Relaxed surfaces of TlSb2Ni17Ta2Nb3 (P4/mmm)

Miller indices refer to the conventional cell with roughly a = 3.6 Å, c = 27.0 Å. A slab's termination, or an adsorbate's site, needn't be the most stable one. Unless it was free, the lattice is the bulk crystal's, which may come from another functional.

A (001) slab (3 Nb, 17 Ni, 2 Sb, 2 Ta and 1 Tl atoms), relaxed in r2SCAN with the first 18 atoms held:
25
Lattice="3.6111 0 0 0 3.6111 0 0 0 39.3939" pbc="T T F"
Ni 1.806 0 11.715
Ni 0 1.806 11.715
Ta 0 0 13.547
Ni 1.806 1.806 13.475
Ni 1.806 0 15.359
Ni 0 1.806 15.359
Ni 0 0 17.217
Nb 1.806 1.806 17.232
Ni 1.806 0 19.075
Ni 0 1.806 19.075
Nb 0 0 20.93
Ni 1.806 1.806 20.93
Ni 1.806 0 22.785
Ni 0 1.806 22.785
Ni 0 0 24.643
Nb 1.806 1.806 24.628
Ni 1.806 0 26.501
Ni 0 1.806 26.501
Tl 0 0 7.514
Sb 1.806 1.806 9.896
Ta 0 0 28.319
Ni 1.806 1.806 28.37
Ni 1.806 0 30.141
Ni 0 1.806 30.141
Sb 1.806 1.806 31.942

A (101) slab (9 Nb, 51 Ni, 6 Sb, 6 Ta and 3 Tl atoms), relaxed in r2SCAN with the first 31 atoms held:
75
Lattice="3.6111 0 0 0 27.2008 0 0 0 26.5333" pbc="T T F"
Ni 0 18.643 11.202
Ta 0 5.564 11.272
Ni 1.806 7.36 11.513
Ni 1.806 20.51 11.453
Ni 0 22.254 11.686
Ni 0 9.201 11.76
Sb 1.806 24.037 11.925
Ni 1.806 11.043 12.006
Nb 0 12.881 12.252
Ni 1.806 14.72 12.499
Sb 1.806 1.725 12.58
Ni 0 16.561 12.745
Ni 0 3.509 12.819
Ni 1.806 18.403 12.992
Ni 1.806 5.253 13.052
Ta 0 20.199 13.233
Ni 0 7.12 13.302
Ni 1.806 22.014 13.476
Nb 1.806 8.976 13.551
Ni 0 10.803 13.796
Ni 1.806 12.642 14.042
Tl 0 26.242 14.042
Ni 0 14.48 14.288
Nb 1.806 16.307 14.533
Ni 1.806 3.269 14.608
Ni 0 18.163 14.782
Ta 0 5.085 14.851
Ni 1.806 20.03 15.032
Ni 1.806 6.88 15.092
Ni 0 8.722 15.339
Ni 0 21.775 15.265
Ni 1.806 4.676 7.359
Ta 0 6.318 7.697
Ni 1.806 7.914 8.055
Ni 0 9.75 8.215
Sb 1.806 2.477 8.593
Ni 1.806 11.622 8.557
Nb 0 13.374 8.662
Ni 1.806 15.095 9.026
Ni 0 4.179 9.095
Ni 0 17.005 9.187
Ni 1.806 5.851 9.466
Ni 1.806 18.919 9.529
Ta 0 20.622 9.708
Ni 0 7.619 9.781
Nb 1.806 9.522 9.928
Ni 1.806 22.348 9.94
Tl 0 0.139 10.244
Ni 0 11.359 10.238
Ni 1.806 13.132 10.453
Ni 0 14.905 10.713
Ni 1.806 3.746 10.919
Nb 1.806 16.782 10.884
Ni 1.806 10.518 15.558
Sb 1.806 23.506 15.574
Nb 0 12.391 15.892
Ni 1.806 14.281 16.07
Ni 0 16.057 16.327
Ni 0 3.154 16.384
Sb 1.806 1.503 16.461
Ni 1.806 17.844 16.534
Ni 1.806 4.869 16.593
Ni 0 6.73 16.775
Ta 0 19.672 16.851
Nb 1.806 8.507 17.11
Ni 1.806 21.464 17.123
Ni 0 10.259 17.231
Ni 1.806 12.156 17.582
Ni 0 14.073 17.75
Nb 1.806 15.817 18.116
Ni 0 17.544 18.218
Ni 1.806 19.283 18.592
Tl 0 23.723 18.607
Ni 0 21.081 18.856
Sb 1.806 20.933 20.49

A (110) slab (15 Nb, 85 Ni, 10 Sb, 10 Ta and 5 Tl atoms), relaxed in r2SCAN with the first 37 atoms held:
125
Lattice="5.1069 0 0 0 26.96 0 0 0 27.6671" pbc="T T F"
Ni 1.277 4.265 12.557
Ni 3.83 4.265 12.557
Ni 1.277 7.909 12.557
Ni 3.83 7.909 12.557
Ni 1.277 11.625 12.557
Ni 3.83 11.625 12.557
Ni 1.277 15.335 12.557
Ni 3.83 15.335 12.557
Ni 1.277 19.051 12.557
Ni 3.83 19.051 12.557
Ni 1.277 22.695 12.557
Ni 3.83 22.695 12.557
Tl 2.553 0 13.834
Sb 0 2.466 13.834
Ni 0 6.025 13.834
Ta 2.553 6.097 13.834
Nb 0 9.782 13.834
Ni 2.553 9.767 13.834
Ni 0 13.48 13.834
Nb 2.553 13.48 13.834
Nb 0 17.178 13.834
Ni 2.553 17.193 13.834
Ni 0 20.935 13.834
Ta 2.553 20.863 13.834
Sb 0 24.494 13.834
Ni 1.277 4.265 15.11
Ni 3.83 4.265 15.11
Ni 1.277 7.909 15.11
Ni 3.83 7.909 15.11
Ni 1.277 11.625 15.11
Ni 3.83 11.625 15.11
Ni 1.277 15.335 15.11
Ni 3.83 15.335 15.11
Ni 1.277 19.051 15.11
Ni 3.83 19.051 15.11
Ni 1.277 22.695 15.11
Ni 3.83 22.695 15.11
Ni 1.305 22.395 7.514
Ni 3.802 22.395 7.514
Sb 0 4.016 7.717
Ni 1.296 8 7.656
Ni 3.81 8 7.656
Ni 1.277 15.329 7.69
Ni 3.829 15.329 7.69
Tl 2.553 2.022 7.939
Sb 0 24.293 8.498
Ni 0 6.245 8.689
Ni 2.553 9.79 8.71
Ni 0 13.489 8.703
Ni 2.553 17.173 8.709
Ni 0 20.787 8.736
Ta 2.553 6.137 8.79
Nb 0 9.833 8.797
Nb 2.553 13.445 8.793
Nb 0 17.198 8.798
Ta 2.553 20.752 8.821
Ni 1.276 4.315 9.952
Ni 3.831 4.315 9.952
Ni 1.277 11.64 9.968
Ni 3.83 11.64 9.968
Ni 1.267 18.994 10.008
Ni 3.84 18.994 10.008
Ni 1.297 22.646 9.974
Ni 3.81 22.646 9.974
Ni 1.278 7.945 10.084
Ni 3.829 7.945 10.084
Ni 1.276 15.324 10.066
Ni 3.831 15.324 10.066
Tl 0 0.035 10.756
Sb 2.553 2.496 11.209
Nb 0 13.465 11.241
Ta 0 20.855 11.238
Sb 2.553 24.476 11.233
Ni 2.553 6.039 11.286
Ta 0 6.081 11.257
Ni 0 9.791 11.286
Nb 2.553 9.813 11.25
Ni 2.553 13.477 11.285
Ni 0 17.17 11.298
Nb 2.553 17.175 11.252
Ni 2.553 20.915 11.301
Sb 2.553 2.484 16.434
Ni 2.553 6.046 16.366
Ta 0 6.105 16.429
Ni 0 9.79 16.369
Nb 2.553 9.785 16.415
Nb 0 13.495 16.426
Ni 2.553 13.483 16.382
Nb 2.553 17.148 16.417
Ni 0 17.169 16.381
Ta 0 20.879 16.41
Ni 2.553 20.921 16.381
Sb 2.553 24.464 16.458
Tl 0 26.925 16.911
Ni 1.276 11.636 17.601
Ni 3.831 11.636 17.601
Ni 1.278 19.015 17.583
Ni 3.829 19.015 17.583
Ni 1.297 4.314 17.693
Ni 3.81 4.314 17.693
Ni 1.267 7.966 17.66
Ni 3.84 7.966 17.66
Ni 1.277 15.32 17.699
Ni 3.83 15.32 17.699
Ni 1.276 22.645 17.715
Ni 3.831 22.645 17.715
Ta 2.553 6.208 18.846
Ni 0 6.173 18.931
Nb 0 9.762 18.869
Nb 2.553 13.515 18.874
Nb 0 17.127 18.87
Ta 2.553 20.823 18.877
Ni 2.553 9.787 18.958
Ni 0 13.471 18.965
Ni 2.553 17.17 18.957
Ni 0 20.715 18.978
Sb 0 2.667 19.169
Tl 2.553 24.938 19.728
Ni 1.277 11.631 19.977
Ni 3.829 11.631 19.977
Ni 1.296 18.96 20.011
Ni 3.81 18.96 20.011
Sb 0 22.944 19.95
Ni 1.305 4.565 20.154
Ni 3.802 4.565 20.154

A (112) slab (15 Nb, 85 Ni, 10 Sb, 10 Ta and 5 Tl atoms), relaxed in r2SCAN with the first 43 atoms held:
125
Lattice="5.1069 0 0 0 27.4395 0 0 0 27.2049" pbc="T T F"
Sb 0 0.997 11.553
Ni 1.277 21.585 11.554
Ni 3.83 21.585 11.554
Ni 0 15.942 11.785
Nb 2.553 15.928 11.782
Ni 1.277 10.234 12.003
Ni 3.83 10.234 12.003
Ni 0 4.494 12.215
Ta 2.553 4.565 12.228
Ta 0 19.548 12.468
Ni 2.553 19.619 12.481
Ni 1.277 13.879 12.693
Ni 3.83 13.879 12.693
Nb 0 8.185 12.914
Ni 2.553 8.171 12.911
Ni 1.277 2.528 13.142
Ni 3.83 2.528 13.142
Sb 2.553 23.116 13.143
Ni 1.277 17.53 13.385
Ni 3.83 17.53 13.385
Ni 0 11.819 13.602
Nb 2.553 11.819 13.602
Tl 0 25.539 13.602
Ni 1.277 6.107 13.82
Ni 3.83 6.107 13.82
Sb 2.553 0.522 14.061
Ni 1.277 21.11 14.063
Ni 3.83 21.11 14.063
Nb 0 15.453 14.291
Ni 2.553 15.467 14.293
Ni 1.277 9.758 14.512
Ni 3.83 9.758 14.512
Ni 2.553 4.019 14.724
Ta 0 4.09 14.737
Ni 0 19.143 14.99
Ta 2.553 19.072 14.976
Ni 1.277 13.404 15.202
Ni 3.83 13.404 15.202
Ni 0 7.695 15.42
Nb 2.553 7.71 15.423
Ni 1.277 2.052 15.651
Ni 3.83 2.052 15.651
Sb 0 22.64 15.652
Sb 2.553 22.604 6.785
Tl 0 24.563 7.393
Ni 2.553 20.272 7.489
Ta 0 20.446 7.573
Ni 1.284 14.756 7.882
Ni 3.823 14.756 7.882
Nb 0 9.129 8.024
Ni 2.553 9.082 7.988
Ni 1.272 3.795 8.187
Ni 3.835 3.795 8.187
Ni 1.297 18.446 8.439
Ni 3.81 18.446 8.439
Ni 0 12.792 8.563
Nb 2.553 12.725 8.657
Sb 2.553 1.749 8.816
Ni 1.31 7.111 8.836
Ni 3.797 7.111 8.836
Ni 1.268 21.99 8.996
Ni 3.839 21.99 8.996
Ni 2.553 16.42 9.185
Nb 0 16.381 9.311
Ni 1.26 10.704 9.454
Ni 3.846 10.704 9.454
Ni 2.553 5.103 9.717
Ta 0 5.113 9.778
Ta 2.553 19.996 9.947
Ni 0 20.036 9.978
Ni 1.292 14.319 10.248
Ni 3.815 14.319 10.248
Ni 0 8.606 10.378
Nb 2.553 8.663 10.381
Tl 2.553 26.06 10.485
Ni 1.266 3.026 10.615
Ni 3.841 3.026 10.615
Sb 0 23.566 10.555
Ni 1.281 17.976 10.914
Ni 3.826 17.976 10.914
Nb 0 12.281 11.051
Ni 2.553 12.268 11.095
Ni 1.289 6.607 11.371
Ni 3.818 6.607 11.371
Ni 1.289 17.031 15.834
Ni 3.818 17.031 15.834
Ni 2.553 11.369 16.11
Nb 0 11.356 16.154
Ni 1.281 5.662 16.291
Ni 3.826 5.662 16.291
Ni 1.266 20.611 16.59
Ni 3.841 20.611 16.59
Sb 0 0.071 16.65
Tl 2.553 25.017 16.72
Ni 0 15.031 16.827
Nb 2.553 14.974 16.824
Ni 1.292 9.319 16.957
Ni 3.815 9.319 16.957
Ni 0 3.602 17.227
Ta 2.553 3.642 17.258
Ta 0 18.525 17.426
Ni 2.553 18.535 17.488
Ni 1.26 12.934 17.751
Ni 3.846 12.934 17.751
Nb 0 7.257 17.894
Ni 2.553 7.218 18.02
Ni 1.268 1.648 18.209
Ni 3.839 1.648 18.209
Ni 1.31 16.527 18.369
Ni 3.797 16.527 18.369
Sb 2.553 21.889 18.388
Nb 2.553 10.913 18.548
Ni 0 10.846 18.642
Ni 1.297 5.191 18.766
Ni 3.81 5.191 18.766
Ni 1.272 19.843 19.018
Ni 3.835 19.843 19.018
Nb 0 14.509 19.18
Ni 2.553 14.556 19.217
Ni 1.284 8.882 19.323
Ni 3.823 8.882 19.323
Ta 0 3.192 19.632
Ni 2.553 3.365 19.716
Tl 0 26.514 19.811
Sb 2.553 1.033 20.42

A (111) slab (15 Nb, 85 Ni, 10 Sb, 10 Ta and 5 Tl atoms), relaxed in r2SCAN with the first 48 atoms held:
125
Lattice="5.1069 0 0 2.5534 27.0807 0 0 0 27.4353" pbc="T T F"
Ni 2.553 16.876 11.613
Nb 5.107 16.861 11.612
Ni 1.277 3.885 11.665
Ni 3.83 3.885 11.665
Ni 1.277 7.513 12.009
Ni 3.83 7.513 12.009
Ta 2.553 20.529 11.959
Ni 5.107 20.601 11.966
Sb 5.107 24.144 12.302
Ni 1.277 11.212 12.359
Ni 3.83 11.212 12.359
Tl 2.553 26.599 12.534
Ni 3.83 14.906 12.709
Ni 6.384 14.906 12.709
Sb 2.553 1.974 12.767
Ni 2.553 5.517 13.102
Ta 5.107 5.589 13.109
Ni 3.83 18.605 13.059
Ni 6.384 18.605 13.059
Ni 3.83 22.232 13.403
Ni 6.384 22.232 13.403
Ni 5.107 9.242 13.455
Nb 2.553 9.256 13.456
Ni 2.553 12.938 13.805
Nb 5.107 12.938 13.805
Ni 1.277 3.644 14.207
Ni 3.83 3.644 14.207
Nb 2.553 16.62 14.154
Ni 5.107 16.635 14.155
Ta 5.107 20.288 14.501
Ni 2.553 20.36 14.508
Ni 1.277 7.272 14.551
Ni 3.83 7.272 14.551
Sb 2.553 23.903 14.844
Ni 1.277 10.971 14.901
Ni 3.83 10.971 14.901
Tl 5.107 26.358 15.076
Sb 5.107 1.733 15.309
Ni 3.83 14.665 15.251
Ni 6.384 14.665 15.251
Ni 5.107 5.276 15.644
Ni 3.83 18.364 15.601
Ni 6.384 18.364 15.601
Ta 2.553 5.348 15.651
Ni 3.83 21.992 15.945
Ni 6.384 21.992 15.945
Ni 2.553 9.001 15.997
Nb 5.107 9.016 15.998
Tl 5.107 2.273 6.806
Sb 2.553 4.324 6.766
Ni 3.891 21.25 7.356
Ni 6.323 21.25 7.356
Ni 3.832 15.344 7.838
Ni 6.382 15.344 7.838
Ta 5.107 6.119 8.129
Ni 2.553 6.369 8.057
Ni 3.872 19.013 8.118
Ni 6.342 19.013 8.118
Nb 2.553 9.68 8.48
Ni 5.107 9.727 8.465
Sb 2.553 23.037 8.61
Ni 2.553 13.452 8.694
Nb 5.107 13.401 8.786
Ni 5.107 17.121 8.972
Ni 1.277 4.227 9.062
Ni 3.83 4.227 9.062
Nb 2.553 17.114 9.107
Tl 5.107 24.988 9.077
Ni 2.553 20.632 9.424
Ta 5.107 20.818 9.418
Ni 1.259 7.804 9.505
Ni 3.848 7.804 9.505
Ni 1.294 11.446 9.749
Ni 3.813 11.446 9.749
Sb 5.107 2.302 10.158
Ni 3.843 15.121 10.234
Ni 6.371 15.121 10.234
Ta 2.553 5.844 10.538
Ni 5.107 5.771 10.56
Ni 3.85 18.816 10.577
Ni 6.364 18.816 10.577
Ni 3.811 22.468 10.849
Ni 6.402 22.468 10.849
Ni 2.553 9.514 10.905
Nb 5.107 9.543 10.909
Nb 2.553 13.161 11.21
Ni 5.107 13.152 11.261
Ni 5.107 12.726 16.35
Nb 2.553 12.716 16.401
Nb 5.107 16.331 16.7
Ni 2.553 16.353 16.704
Ni 1.296 3.412 16.76
Ni 3.811 3.412 16.76
Ni 1.257 7.061 17.033
Ni 3.85 7.061 17.033
Ni 5.107 20.1 17.036
Ta 2.553 20.033 17.082
Ni 1.264 10.756 17.376
Ni 3.843 10.756 17.376
Sb 5.107 23.551 17.483
Ni 3.813 14.43 17.864
Ni 6.401 14.43 17.864
Ni 3.851 18.075 18.1
Ni 6.363 18.075 18.1
Ta 5.107 5.058 18.192
Ni 2.553 5.247 18.187
Tl 5.107 0.877 18.53
Nb 2.553 8.761 18.503
Ni 3.834 21.644 18.545
Ni 6.379 21.644 18.545
Ni 5.107 8.757 18.636
Nb 5.107 12.476 18.825
Ni 2.553 12.424 18.918
Sb 2.553 2.84 18.997
Nb 2.553 16.202 19.133
Ni 5.107 16.159 19.14
Ni 1.234 6.865 19.492
Ni 3.873 6.865 19.492
Ta 5.107 19.746 19.48
Ni 2.553 19.484 19.572
Ni 1.275 10.531 19.772
Ni 3.832 10.531 19.772
Ni 1.216 4.628 20.253
Ni 3.89 4.628 20.253
Sb 2.553 21.583 20.766

A (115) slab (15 Nb, 85 Ni, 10 Sb, 10 Ta and 5 Tl atoms), relaxed in r2SCAN with the first 55 atoms held:
125
Lattice="5.1069 0 0 2.5534 29.8302 0 0 0 28.2044" pbc="T T F"
Ni 1.277 4.416 11.718
Ni 3.83 4.416 11.718
Tl 2.553 25.459 11.794
Ni 3.83 16.672 11.871
Ni 6.384 16.672 11.871
Ta 2.553 2.232 12.096
Ni 5.107 2.167 12.065
Ni 2.553 14.446 12.23
Nb 5.107 14.433 12.223
Ni 1.277 0.03 12.466
Ni 3.83 0.03 12.466
Ni 1.277 12.22 12.588
Ni 3.83 12.22 12.588
Sb 5.107 27.688 12.85
Ni 2.553 9.997 12.948
Nb 5.107 9.997 12.948
Sb 2.553 22.137 13.047
Ni 1.277 7.774 13.308
Ni 3.83 7.774 13.308
Ni 3.83 19.965 13.431
Ni 6.384 19.965 13.431
Ni 2.553 5.549 13.667
Nb 5.107 5.562 13.673
Ta 2.553 17.762 13.8
Ni 5.107 17.828 13.831
Ni 1.277 3.323 14.026
Ni 3.83 3.323 14.026
Tl 5.107 24.366 14.102
Ni 3.83 15.579 14.179
Ni 6.384 15.579 14.179
Ni 2.553 1.074 14.373
Ta 5.107 1.139 14.404
Nb 2.553 13.34 14.531
Ni 5.107 13.353 14.537
Ni 3.83 28.767 14.774
Ni 6.384 28.767 14.774
Ni 1.277 11.128 14.896
Ni 3.83 11.128 14.896
Sb 2.553 26.595 15.158
Nb 2.553 8.904 15.256
Ni 5.107 8.904 15.256
Sb 5.107 21.044 15.354
Ni 1.277 6.681 15.616
Ni 3.83 6.681 15.616
Ni 3.83 18.872 15.738
Ni 6.384 18.872 15.738
Nb 2.553 4.469 15.981
Ni 5.107 4.456 15.975
Ni 2.553 16.735 16.139
Ta 5.107 16.67 16.108
Ni 1.277 2.23 16.333
Ni 3.83 2.23 16.333
Tl 2.553 23.273 16.41
Ni 1.277 14.486 16.487
Ni 3.83 14.486 16.487
Ni 5.107 4.624 7.575
Ta 2.553 4.614 7.652
Ni 1.244 2.539 7.756
Ni 3.863 2.539 7.756
Sb 2.553 0.435 7.994
Ni 1.274 9.888 8.873
Ni 3.833 9.888 8.873
Ni 2.553 7.809 9.036
Nb 5.107 7.743 9.111
Tl 5.107 27.301 9.42
Ni 1.28 5.605 9.461
Ni 3.827 5.605 9.461
Ni 2.553 3.336 9.749
Ta 5.107 3.399 9.732
Ni 3.834 17.673 9.711
Ni 6.38 17.673 9.711
Ni 5.107 15.542 9.93
Nb 2.553 15.482 9.978
Ni 1.279 1.203 10.093
Ni 3.828 1.203 10.093
Ni 1.225 13.347 10.332
Ni 3.882 13.347 10.332
Ni 5.107 11.168 10.541
Sb 2.553 28.907 10.496
Nb 2.553 11.124 10.662
Sb 5.107 23.024 10.789
Ni 1.263 8.865 11.05
Ni 3.843 8.865 11.05
Ni 3.799 20.998 11.172
Ni 6.415 20.998 11.172
Nb 2.553 6.698 11.36
Ni 5.107 6.665 11.391
Ni 2.553 18.897 11.461
Ta 5.107 18.888 11.491
Ta 2.553 0.019 16.713
Ni 5.107 0.007 16.749
Ni 2.553 12.214 16.834
Nb 5.107 12.21 16.843
Ni 3.801 27.737 17.031
Ni 6.413 27.737 17.031
Ni 1.286 10.037 17.181
Ni 3.821 10.037 17.181
Sb 5.107 25.703 17.397
Ni 2.553 7.827 17.588
Nb 5.107 7.784 17.567
Sb 2.553 19.806 17.714
Ni 1.292 5.573 17.949
Ni 3.815 5.573 17.949
Ni 3.832 17.681 18.117
Ni 6.382 17.681 18.117
Nb 5.107 3.414 18.242
Ni 2.553 3.345 18.292
Ni 1.28 1.239 18.498
Ni 3.827 1.239 18.498
Ta 2.553 15.481 18.477
Ni 5.107 15.541 18.456
Ni 1.28 13.269 18.756
Ni 3.827 13.269 18.756
Tl 5.107 21.399 18.788
Nb 2.553 11.102 19.135
Ni 5.107 11.069 19.151
Ni 1.236 8.899 19.437
Ni 3.871 8.899 19.437
Nb 2.553 6.727 19.73
Ni 5.107 6.789 19.787
Sb 5.107 18.448 20.219
Ni 3.798 16.343 20.451
Ni 6.416 16.343 20.451
Ni 2.553 14.258 20.636
Ta 5.107 14.271 20.557

A (115) slab (15 Nb, 85 Ni, 10 Sb, 10 Ta and 5 Tl atoms), relaxed in r2SCAN with the first 49 atoms held:
125
Lattice="5.1069 0 0 2.5534 29.8302 0 0 0 26.2443" pbc="T T F"
Nb 2.553 11.09 10.988
Ni 5.107 11.09 10.988
Sb 5.107 23.23 11.087
Ni 1.277 8.867 11.348
Ni 3.83 8.867 11.348
Ni 3.83 21.057 11.47
Ni 6.384 21.057 11.47
Ni 5.107 6.642 11.707
Nb 2.553 6.655 11.713
Ta 5.107 18.855 11.84
Ni 2.553 18.92 11.871
Ni 1.277 4.416 12.065
Ni 3.83 4.416 12.065
Tl 2.553 25.459 12.142
Ni 3.83 16.672 12.219
Ni 6.384 16.672 12.219
Ta 2.553 2.232 12.444
Ni 5.107 2.167 12.413
Ni 2.553 14.446 12.577
Nb 5.107 14.433 12.571
Ni 1.277 0.03 12.814
Ni 3.83 0.03 12.814
Ni 1.277 12.22 12.936
Ni 3.83 12.22 12.936
Sb 5.107 27.688 13.198
Ni 2.553 9.997 13.296
Nb 5.107 9.997 13.296
Sb 2.553 22.137 13.394
Ni 1.277 7.774 13.656
Ni 3.83 7.774 13.656
Ni 3.83 19.965 13.778
Ni 6.384 19.965 13.778
Ni 2.553 5.549 14.015
Nb 5.107 5.562 14.021
Ta 2.553 17.762 14.148
Ni 5.107 17.828 14.179
Ni 1.277 3.323 14.373
Ni 3.83 3.323 14.373
Tl 5.107 24.366 14.45
Ni 3.83 15.579 14.527
Ni 6.384 15.579 14.527
Ni 2.553 1.074 14.721
Ta 5.107 1.139 14.752
Nb 2.553 13.34 14.879
Ni 5.107 13.353 14.885
Ni 3.83 28.767 15.122
Ni 6.384 28.767 15.122
Ni 1.277 11.128 15.244
Ni 3.83 11.128 15.244
Ni 1.282 6.619 7.627
Ni 3.825 6.619 7.627
Tl 2.553 28.454 7.643
Ni 5.107 4.531 7.814
Ni 3.826 18.71 7.791
Ni 6.387 18.71 7.791
Ta 2.553 4.492 7.929
Nb 5.107 16.538 8.044
Ni 2.553 16.582 7.963
Ni 1.232 2.41 8.132
Ni 3.875 2.41 8.132
Sb 2.553 0.312 8.416
Ni 1.334 14.39 8.394
Ni 3.773 14.39 8.394
Ni 2.553 12.203 8.704
Nb 5.107 12.185 8.736
Sb 2.553 24.079 8.673
Ni 1.324 10.021 9.088
Ni 3.783 10.021 9.088
Ni 3.858 22.074 9.208
Ni 6.356 22.074 9.208
Ni 2.553 7.849 9.321
Nb 5.107 7.81 9.427
Tl 5.107 26.081 9.401
Ta 2.553 19.95 9.545
Ni 5.107 19.977 9.501
Ni 1.282 5.541 9.828
Ni 3.825 5.541 9.828
Ni 3.841 17.714 9.972
Ni 6.373 17.714 9.972
Ni 2.553 3.29 10.122
Ta 5.107 3.358 10.068
Nb 2.553 15.522 10.241
Ni 5.107 15.492 10.27
Ni 1.274 1.143 10.486
Ni 3.833 1.143 10.486
Ni 1.269 13.285 10.66
Ni 3.838 13.285 10.66
Sb 2.553 28.792 10.931
Nb 2.553 8.899 15.635
Ni 5.107 8.925 15.636
Sb 5.107 20.951 15.74
Sb 2.553 26.535 15.694
Ni 1.267 6.719 15.936
Ni 3.84 6.719 15.936
Ni 3.834 18.805 16.133
Ni 6.38 18.805 16.133
Nb 2.553 4.478 16.326
Ni 5.107 4.512 16.341
Ta 5.107 16.595 16.513
Ni 2.553 16.663 16.488
Ni 1.263 2.262 16.71
Ni 3.844 2.262 16.71
Ni 1.274 14.38 16.816
Ni 3.833 14.38 16.816
Tl 2.553 22.79 16.903
Ta 2.553 0.113 16.995
Ni 5.107 0.098 17.016
Ni 2.553 12.173 17.189
Nb 5.107 12.2 17.177
Ni 3.815 27.877 17.418
Ni 6.398 27.877 17.418
Ni 1.328 10.004 17.504
Ni 3.779 10.004 17.504
Sb 5.107 25.803 17.659
Ni 2.553 7.811 17.911
Nb 5.107 7.821 17.865
Ni 1.319 5.603 18.194
Ni 3.788 5.603 18.194
Sb 2.553 19.621 18.198
Nb 5.107 3.447 18.487
Ni 2.553 3.497 18.543
Ni 3.86 17.504 18.466
Ni 6.353 17.504 18.466
Ta 2.553 15.432 18.599
Ni 5.107 15.416 18.682

A (113) slab (15 Nb, 85 Ni, 10 Sb, 10 Ta and 5 Tl atoms), relaxed in r2SCAN with the first 52 atoms held:
125
Lattice="5.1069 0 0 2.5534 28.0272 0 0 0 28.7998" pbc="T T F"
Ni 2.553 11.571 11.944
Nb 5.107 11.571 11.944
Ni 3.83 17.279 12.238
Ni 6.384 17.279 12.238
Ni 5.107 3.702 12.362
Ta 2.553 3.772 12.382
Sb 5.107 22.863 12.498
Ni 1.277 9.438 12.665
Ni 3.83 9.438 12.665
Nb 2.553 15.129 12.955
Ni 5.107 15.143 12.959
Ni 1.277 1.66 13.11
Ni 3.83 1.66 13.11
Ni 3.83 20.784 13.234
Ni 6.384 20.784 13.234
Tl 2.553 25.236 13.172
Ni 2.553 7.301 13.385
Nb 5.107 7.315 13.389
Ni 1.277 13.007 13.679
Ni 3.83 13.007 13.679
Sb 5.107 27.608 13.846
Ni 2.553 18.742 13.981
Ta 5.107 18.673 13.962
Ni 1.277 5.165 14.105
Ni 3.83 5.165 14.105
Nb 2.553 10.873 14.4
Ni 5.107 10.873 14.4
Ni 3.83 16.581 14.694
Ni 6.384 16.581 14.694
Ni 2.553 3.004 14.819
Ta 5.107 3.074 14.838
Sb 2.553 22.166 14.954
Ni 1.277 8.74 15.121
Ni 3.83 8.74 15.121
Ni 2.553 14.445 15.415
Nb 5.107 14.431 15.411
Ni 1.277 0.962 15.566
Ni 3.83 0.962 15.566
Tl 5.107 24.538 15.628
Ni 3.83 20.086 15.69
Ni 6.384 20.086 15.69
Nb 2.553 6.618 15.845
Ni 5.107 6.604 15.841
Ni 1.277 12.309 16.135
Ni 3.83 12.309 16.135
Sb 2.553 26.91 16.302
Ta 2.553 17.975 16.418
Ni 5.107 18.044 16.437
Ni 1.277 4.467 16.562
Ni 3.83 4.467 16.562
Ni 2.553 10.175 16.856
Nb 5.107 10.175 16.856
Ni 5.107 5.349 7.548
Ta 2.553 5.348 7.633
Ni 1.249 3.331 8.063
Ni 3.857 3.331 8.063
Tl 2.553 27.51 8.289
Ni 2.553 8.713 8.556
Nb 5.107 8.727 8.598
Sb 2.553 1.295 8.662
Ni 1.267 6.662 9.241
Ni 3.84 6.662 9.241
Nb 2.553 12.305 9.619
Ni 5.107 12.28 9.6
Ni 2.553 4.448 9.904
Ta 5.107 4.514 9.875
Ni 3.828 17.892 9.943
Ni 6.386 17.892 9.943
Sb 2.553 23.306 9.929
Ni 1.281 10.19 10.168
Ni 3.826 10.19 10.168
Tl 5.107 25.369 10.341
Ni 2.553 15.849 10.488
Ni 1.275 2.387 10.617
Ni 3.832 2.387 10.617
Nb 5.107 15.784 10.551
Ni 3.858 21.436 10.827
Ni 6.356 21.436 10.827
Nb 2.553 8.071 10.929
Ni 5.107 8.067 10.942
Ni 1.288 13.709 11.214
Ni 3.819 13.709 11.214
Sb 5.107 0.308 11.427
Ta 2.553 19.402 11.503
Ni 5.107 19.408 11.456
Ni 1.276 5.884 11.67
Ni 3.831 5.884 11.67
Ni 3.831 15.868 17.127
Ni 6.383 15.868 17.127
Ta 2.553 2.356 17.292
Ni 5.107 2.353 17.338
Ni 1.278 8.058 17.523
Ni 3.829 8.058 17.523
Sb 5.107 21.418 17.456
Nb 2.553 13.706 17.885
Ni 5.107 13.734 17.85
Ni 1.245 0.33 17.967
Ni 3.862 0.33 17.967
Ni 3.836 19.352 18.175
Ni 6.377 19.352 18.175
Nb 5.107 5.931 18.268
Ni 2.553 5.882 18.425
Tl 2.553 24.273 18.439
Ni 1.26 11.62 18.536
Ni 3.847 11.62 18.536
Sb 5.107 26.453 18.762
Ni 1.28 3.815 18.873
Ni 3.827 3.815 18.873
Ta 5.107 17.23 18.917
Ni 2.553 17.297 18.886
Nb 2.553 9.478 19.261
Ni 5.107 9.415 19.422
Ni 3.826 15.11 19.585
Ni 6.388 15.11 19.585
Ni 1.279 7.389 19.865
Ni 3.828 7.389 19.865
Sb 2.553 20.519 20.029
Ni 2.553 12.986 20.345
Nb 5.107 13.047 20.263
Ni 3.858 18.471 20.682
Ni 6.356 18.471 20.682
Ni 1.272 10.967 20.849
Ni 3.835 10.967 20.849
Ta 2.553 16.45 21.171
Ni 5.107 16.45 21.256
